Relaxed structures: C2/m TiO(201) on I4/mmm Bi2O2Te(103)

1 cell of TiO(201) on 1 of Bi2O2Te(103), with [010] along [010]; the film is strained by +2.9% and −3.6% in the plane and +0.4% along its normal. The learned potential PET-MAD placed the film on the substrate, for up to three pairs of terminations. DFT then relaxed up to 6 Å on each side of the interface, with the rest of the substrate held and the rest of the film rigid, and the same atoms of each slab alone.

The interface (16 Bi, 36 O, 8 Te and 20 Ti atoms), relaxed in r2SCAN+rVV10:
80
Lattice="3.9797 0 0 -1.9898 8.714 0 0 0 48" pbc="T T F"
O 1.978 6.606 6.542
Bi 1.98 4.42 7.059
Te -0.007 1.726 7.163
Bi -0.033 7.449 7.317
O -0.009 5.284 7.845
O 1.986 4.036 9.258
Bi 1.992 1.733 9.704
Te 1.998 7.667 9.945
Bi -0.003 4.835 10.198
O 0.002 2.665 10.706
O 1.99 1.242 12.127
Bi 0 7.698 12.735
Te 1.99 4.917 12.852
Bi 0 2.137 12.969
O 1.99 8.593 13.576
O 0 7.23 15.026
Bi 0 4.971 15.634
Te 1.99 2.191 15.751
Bi 1.99 8.125 15.868
O 1.99 5.867 16.476
O 0 4.503 17.925
Bi 0 2.245 18.533
Te 0 8.179 18.65
Bi 1.99 5.399 18.767
O 1.99 3.14 19.375
O 0 1.777 20.824
Bi 1.99 8.233 21.432
Te 0 5.453 21.549
Bi 1.99 2.672 21.666
O 1.99 0.414 22.274
O 1.986 7.949 23.768
Te -0.002 2.992 24.341
Bi -0.001 8.695 24.503
Bi 1.979 5.645 24.713
O -0.006 6.637 25.21
O 1.945 5.169 26.841
Bi 0.069 1.868 26.96
Bi -0.304 4.693 28
Te 0.105 8.128 28.509
O 2.128 3.848 29.555
O 0.107 1.787 29.899
Ti 2.096 1.963 29.983
Ti -1.891 8.626 30.534
Ti 0.093 6.767 30.844
O 2.083 6.552 31.037
Ti 2.088 4.461 31.412
O 0.101 4.765 31.467
O 2.083 2.482 31.912
Ti 2.086 0.448 32.398
O 0.095 0.368 32.521
O 0.095 7.085 32.903
Ti 2.085 7.018 33.145
Ti 0.091 5.045 33.498
Ti 2.083 3.138 33.796
O 0.092 3.003 34.099
O 2.082 1.07 34.473
Ti 0.092 0.901 34.578
O 2.084 7.593 35.024
Ti 2.083 5.538 35.413
O 0.093 5.494 35.561
O 2.083 3.466 35.936
Ti 0.094 3.441 36.188
Ti 2.079 1.436 36.521
Ti 2.083 8.175 36.916
O 0.093 8.102 37.056
O 2.08 6.121 37.516
Ti 0.091 6.058 37.599
O 0.087 4.03 38.066
O 2.084 1.942 38.538
Ti 0.094 1.976 38.518
O -1.898 8.604 38.997
Ti 0.092 8.584 39.138
Ti 2.076 6.577 39.726
Ti 0.09 4.545 39.909
O 2.079 4.533 40.252
Ti 2.079 2.481 40.432
O 0.09 2.597 40.57
O 2.076 0.629 41.045
Ti 0.091 7.563 41.513
O 2.081 7.16 41.622

The slab of I4/mmm Bi2O2Te(103) alone (16 Bi, 16 O and 8 Te atoms), relaxed in r2SCAN+rVV10:
40
Lattice="3.9797 0 0 -1.9898 8.714 0 0 0 34.56" pbc="T T F"
O 1.978 6.606 6.615
Bi 1.98 4.42 7.132
Te -0.007 1.726 7.236
Bi -0.033 7.449 7.39
O -0.009 5.284 7.918
O 1.986 4.036 9.331
Bi 1.992 1.733 9.777
Te 1.998 7.667 10.018
Bi -0.003 4.835 10.271
O 0.002 2.665 10.78
O 1.99 1.242 12.2
Bi 0 7.698 12.808
Te 1.99 4.917 12.925
Bi 0 2.137 13.042
O 1.99 8.593 13.649
O 0 7.23 15.099
Bi 0 4.971 15.707
Te 1.99 2.191 15.824
Bi 1.99 8.125 15.941
O 1.99 5.867 16.549
O 0 4.503 17.998
Bi 0 2.245 18.606
Te 0 8.179 18.723
Bi 1.99 5.399 18.84
O 1.99 3.14 19.448
O 0 1.777 20.897
Bi 1.99 8.233 21.505
Te 0 5.453 21.622
Bi 1.99 2.672 21.739
O 1.99 0.414 22.347
O 1.995 7.714 23.776
Bi 2.01 5.542 24.302
Te -0.057 2.706 24.566
Bi 0.018 8.639 24.761
O 0.012 6.339 25.232
O 2.014 5.08 26.627
Bi 2.149 2.925 27.186
Te 1.999 8.599 27.326
Bi 0.034 5.965 27.427
O 0.032 3.763 27.984

The strained slab of C2/m TiO(201) alone (20 O and 20 Ti atoms), relaxed in r2SCAN+rVV10:
40
Lattice="3.9797 0 0 -1.9898 8.714 0 0 0 25.6" pbc="T T F"
O 0.078 1.657 6.877
Ti 2.07 1.981 7.269
Ti -1.907 8.638 7.744
O 2.075 6.53 7.946
Ti 0.084 6.712 8.182
Ti 2.074 4.503 8.572
O 0.085 4.675 8.575
O 2.073 2.495 9.1
Ti 2.072 0.418 9.556
O 0.083 0.407 9.741
Ti 2.075 7.032 10.173
O 0.086 7.083 10.205
Ti 0.084 5.026 10.648
Ti 2.072 3.139 10.968
O 0.083 3.011 11.263
O 2.072 1.081 11.633
Ti 0.082 0.89 11.801
O 2.076 7.589 12.159
Ti 2.074 5.552 12.571
O 0.084 5.507 12.719
O 2.075 3.48 13.094
Ti 0.085 3.454 13.347
Ti 2.07 1.449 13.679
Ti 2.074 8.188 14.074
O 0.084 8.116 14.213
O 2.071 6.135 14.674
Ti 0.082 6.072 14.757
O 0.078 4.044 15.224
Ti 0.085 1.99 15.676
O 2.075 1.955 15.696
O -1.907 8.618 16.155
Ti 0.083 8.598 16.296
Ti 2.068 6.59 16.884
Ti 0.081 4.559 17.067
O 2.07 4.547 17.41
Ti 2.07 2.495 17.59
O 0.081 2.61 17.727
O 2.067 0.643 18.203
Ti 0.082 7.576 18.671
O 2.072 7.174 18.78

The interface (16 Bi, 36 O, 8 Te and 20 Ti atoms), relaxed in r2SCAN+rVV10:
80
Lattice="3.9797 0 0 -1.9898 8.714 0 0 0 50.4" pbc="T T F"
O 1.978 6.606 7.564
Bi 1.98 4.42 8.081
Te -0.007 1.726 8.185
Bi -0.033 7.449 8.338
O -0.009 5.284 8.867
O 1.986 4.036 10.28
Bi 1.992 1.733 10.726
Te 1.998 7.667 10.966
Bi -0.003 4.835 11.219
O 0.002 2.665 11.728
O 1.99 1.242 13.149
Bi 0 7.698 13.756
Te 1.99 4.917 13.873
Bi 0 2.137 13.99
O 1.99 8.593 14.598
O 0 7.23 16.048
Bi 0 4.971 16.655
Te 1.99 2.191 16.773
Bi 1.99 8.125 16.89
O 1.99 5.867 17.497
O 0 4.503 18.947
Bi 0 2.245 19.555
Te 0 8.179 19.672
Bi 1.99 5.399 19.789
O 1.99 3.14 20.397
O 0 1.777 21.846
Bi 1.99 8.233 22.454
Te 0 5.453 22.571
Bi 1.99 2.672 22.688
O 1.99 0.414 23.296
O 1.992 7.886 24.726
Bi 1.987 5.508 25.367
Bi -0.003 8.637 25.511
Te 0.075 2.744 25.611
O -0.003 6.477 25.937
O 2.011 5.047 27.549
Bi 1.262 3.138 28.438
Bi -0.496 6.102 28.769
Te 1.833 8.383 30.281
Ti -0.155 4.272 30.926
O -0.196 2.433 30.982
O 1.827 4.262 31.532
O -0.12 6.113 31.896
Ti 1.863 6.198 32.001
Ti -0.137 8.139 32.357
Ti -0.145 1.48 32.531
O 1.842 1.487 32.969
O -0.146 3.434 33.402
Ti 1.844 3.623 33.477
O 1.856 5.633 33.902
Ti 1.855 7.654 34.347
O -0.135 7.779 34.422
O -0.144 1.037 34.764
Ti 1.847 1.109 35.049
Ti -0.143 3.057 35.431
Ti 1.85 4.992 35.768
O -0.14 5.111 36.018
O 1.848 7.064 36.415
Ti -0.142 7.224 36.519
O 1.847 0.521 36.951
Ti 1.85 2.566 37.353
O -0.14 2.611 37.501
O 1.849 4.627 37.9
Ti -0.14 4.688 38.064
Ti 1.844 6.66 38.457
Ti -0.142 8.642 38.873
O 1.848 8.68 39.033
O 1.847 1.995 39.391
Ti -0.142 2.035 39.526
O -0.146 4.08 39.976
Ti -0.141 6.098 40.473
O 1.849 6.195 40.493
O -0.145 8.215 40.988
Ti 1.845 8.315 41.207
Ti 1.843 1.556 41.406
Ti -0.143 3.447 41.784
O 1.848 3.406 42.234
Ti 1.847 5.68 42.396
O -0.143 5.375 42.484
O 1.839 7.389 42.88

The strained slab of C2/m TiO(201) alone (20 O and 20 Ti atoms), relaxed in r2SCAN+rVV10:
40
Lattice="3.9797 0 0 -1.9898 8.714 0 0 0 25.6" pbc="T T F"
O 1.853 4.133 7.068
Ti -0.142 4.179 7.277
O -0.123 6.214 7.327
Ti 1.867 6.135 7.793
Ti -0.124 8.035 8.225
O 1.865 1.366 8.407
Ti -0.122 1.372 8.644
Ti 1.858 3.407 9.048
O -0.133 3.535 9.115
O 1.858 5.506 9.605
Ti 1.861 7.552 10.039
O -0.129 7.691 10.23
O -0.131 0.901 10.668
Ti 1.861 1.042 10.688
Ti -0.13 2.971 11.091
Ti 1.858 4.88 11.467
O -0.132 5.029 11.73
O 1.858 6.929 12.119
Ti -0.132 7.147 12.296
O 1.856 0.433 12.654
Ti 1.858 2.478 13.056
O -0.131 2.523 13.204
O 1.858 4.539 13.603
Ti -0.131 4.6 13.767
Ti 1.853 6.572 14.16
Ti -0.133 8.555 14.576
O 1.857 8.592 14.736
O 1.856 1.907 15.094
Ti -0.133 1.947 15.229
O -0.137 3.992 15.679
Ti -0.132 6.01 16.177
O 1.858 6.107 16.196
O -0.136 8.128 16.691
Ti 1.854 8.227 16.91
Ti 1.852 1.468 17.109
Ti -0.134 3.36 17.487
O 1.856 3.319 17.937
Ti 1.856 5.592 18.1
O -0.135 5.288 18.187
O 1.847 7.302 18.583

The interface (16 Bi, 36 O, 8 Te and 20 Ti atoms), relaxed in r2SCAN+rVV10:
80
Lattice="3.9797 0 0 -1.9898 8.714 0 0 0 50.4" pbc="T T F"
O 1.978 6.606 7.592
Bi 1.98 4.42 8.109
Te -0.007 1.726 8.213
Bi -0.033 7.449 8.366
O -0.009 5.284 8.895
O 1.986 4.036 10.308
Bi 1.992 1.733 10.753
Te 1.998 7.667 10.994
Bi -0.003 4.835 11.247
O 0.002 2.665 11.756
O 1.99 1.242 13.176
Bi 0 7.698 13.784
Te 1.99 4.917 13.901
Bi 0 2.137 14.018
O 1.99 8.593 14.626
O 0 7.23 16.076
Bi 0 4.971 16.683
Te 1.99 2.191 16.8
Bi 1.99 8.125 16.918
O 1.99 5.867 17.525
O 0 4.503 18.975
Bi 0 2.245 19.583
Te 0 8.179 19.7
Bi 1.99 5.399 19.817
O 1.99 3.14 20.424
O 0 1.777 21.874
Bi 1.99 8.233 22.482
Te 0 5.453 22.599
Bi 1.99 2.672 22.716
O 1.99 0.414 23.324
O 1.989 7.864 24.778
Te 0.004 2.732 25.529
Bi 1.99 5.553 25.505
Bi -0.002 8.618 25.552
O 0 6.506 26.019
O 1.99 4.992 27.668
Bi 1.993 2.93 28.009
Bi 0.002 6.285 28.971
O 0.003 3.392 29.053
Te 1.992 8.48 29.102
Ti 0.002 3.724 30.887
O 1.993 3.987 31.011
O 0.003 1.962 31.561
Ti 0.004 0.066 31.948
O 0.002 8.679 32.027
O 1.994 6.668 32.383
Ti 0.005 6.668 32.499
Ti 1.993 4.639 32.869
Ti 0.001 2.567 33.426
O 1.992 2.606 33.579
O 0.003 0.49 33.985
Ti 1.993 0.483 34.032
O 0.003 7.168 34.453
Ti 0.004 5.148 34.908
O 1.994 5.026 35.027
O 0.004 3.081 35.466
Ti 1.993 2.952 35.689
Ti 0.004 1.011 35.99
Ti 0.005 7.703 36.358
O 1.995 7.674 36.613
O 0.005 5.65 36.985
Ti 1.995 5.598 37.13
O 1.991 3.571 37.544
Ti 1.997 1.532 37.937
O 0.007 1.421 38.052
O 0.004 8.17 38.474
Ti 1.995 8.082 38.682
Ti 0.001 6.154 39.085
O 0.005 4.067 39.458
Ti 1.994 4.138 39.518
O 1.994 2.054 39.953
Ti 0.004 2.029 40.097
O 1.988 8.7 40.612
Ti 1.992 6.651 41.017
O 0.003 6.605 41.181
Ti 0.001 4.544 41.427
O 1.993 4.654 41.733
Ti 1.992 2.591 41.927
Ti 0 0.698 42.388
O 1.992 0.908 42.888

The strained slab of C2/m TiO(201) alone (20 O and 20 Ti atoms), relaxed in r2SCAN+rVV10:
40
Lattice="3.9797 0 0 -1.9898 8.714 0 0 0 25.6" pbc="T T F"
O 1.991 3.988 6.772
Ti 0.002 3.647 6.89
O 0.006 1.826 7.344
O 0.007 8.573 7.89
Ti -1.983 8.694 8.001
O 1.997 6.635 8.155
Ti 0.007 6.606 8.525
Ti 1.993 4.611 8.709
Ti 0.003 2.598 9.196
O 1.994 2.57 9.471
O 0.006 0.535 9.892
Ti 1.995 0.451 9.924
O 0.004 7.135 10.382
Ti 0.007 5.094 10.78
O 1.995 4.995 10.91
O 0.006 3.036 11.3
Ti 1.998 2.96 11.567
Ti 0.006 1.001 11.892
Ti 0.006 7.732 12.275
O 1.996 7.676 12.498
O 0.007 5.652 12.87
Ti 1.997 5.6 13.015
O 1.993 3.573 13.428
Ti 1.999 1.534 13.822
O 0.008 1.423 13.937
O 0.006 8.172 14.359
Ti 1.996 8.084 14.567
Ti 0.003 6.156 14.969
O 0.007 4.069 15.343
Ti 1.996 4.14 15.402
O 1.995 2.056 15.837
Ti 0.006 2.031 15.982
O 1.99 8.702 16.497
Ti 1.994 6.653 16.902
O 0.004 6.607 17.066
Ti 0.003 4.546 17.311
O 1.995 4.657 17.618
Ti 1.993 2.593 17.811
Ti 0.002 0.7 18.273
O 1.994 0.91 18.773
